Relaxed crystal structures

Ca2ThO4 (Pbam), relaxed in r2SCAN+rVV10:
{"group": "Pbam", "cell": {"a": 5.839, "b": 9.958, "c": 3.597}, "sites": [["Th", "2a", 0, 0, 0], ["Ca", "4h", 0.0527, 0.3223, 0.5], ["O", "4h", 0.2452, 0.0355, 0.5], ["O", "4g", 0.3319, 0.2914, 0]]}

MgAu2O4 (I41/a), relaxed in r2SCAN+rVV10:
{"group": "I4_1/a", "origin": 2, "cell": {"a": 5.673, "c": 10.126}, "sites": [["Mg", "4b", 0, 0.25, 0.625], ["Au", "8c", 0, 0, 0], ["O", "16f", 0.3134, 0.0675, 0.0831]]}

Ba2ThO4 (Pbam), relaxed in r2SCAN+rVV10:
{"group": "Pbam", "cell": {"a": 6.452, "b": 11.049, "c": 3.742}, "sites": [["Th", "2a", 0, 0, 0], ["Ba", "4h", 0.0554, 0.3218, 0.5], ["O", "4h", 0.2166, 0.042, 0.5], ["O", "4g", 0.3578, 0.3116, 0]]}

PbSc2O4 (Cmcm), relaxed in r2SCAN+rVV10:
{"group": "Cmcm", "cell": {"a": 3.195, "b": 10.47, "c": 10.751}, "sites": [["Pb", "4c", 0, 0.3949, 0.25], ["Sc", "8f", 0, 0.1366, 0.069], ["O", "4c", 0, 0.0656, 0.25], ["O", "8f", 0, 0.2413, 0.5998], ["O", "4b", 0, 0.5, 0]]}

PbLu2O4 (Cmcm), relaxed in r2SCAN+rVV10:
{"group": "Cmcm", "cell": {"a": 3.316, "b": 10.879, "c": 11.107}, "sites": [["Pb", "4c", 0, 0.3915, 0.25], ["Lu", "8f", 0, 0.1345, 0.0706], ["O", "4c", 0, 0.0515, 0.25], ["O", "8f", 0, 0.2399, 0.6026], ["O", "4b", 0, 0.5, 0]]}

PbSc2O4 (Pmmn), relaxed in r2SCAN+rVV10:
{"group": "Pmmn", "origin": 2, "cell": {"a": 11.703, "b": 3.206, "c": 5.456}, "sites": [["Pb", "2b", 0.25, 0.75, 0.374], ["Sc", "4f", 0.9868, 0.25, 0.2457], ["O", "4f", 0.916, 0.25, 0.9001], ["O", "4f", 0.0974, 0.25, 0.5653]]}

Ca2ThO4 (Cmcm), relaxed in r2SCAN+rVV10:
{"group": "Cmcm", "cell": {"a": 3.354, "b": 11.129, "c": 10.876}, "sites": [["Th", "4c", 0, 0.382, 0.25], ["Ca", "8f", 0, 0.1278, 0.0663], ["O", "4c", 0, 0.0229, 0.25], ["O", "8f", 0, 0.2167, 0.625], ["O", "4b", 0, 0.5, 0]]}
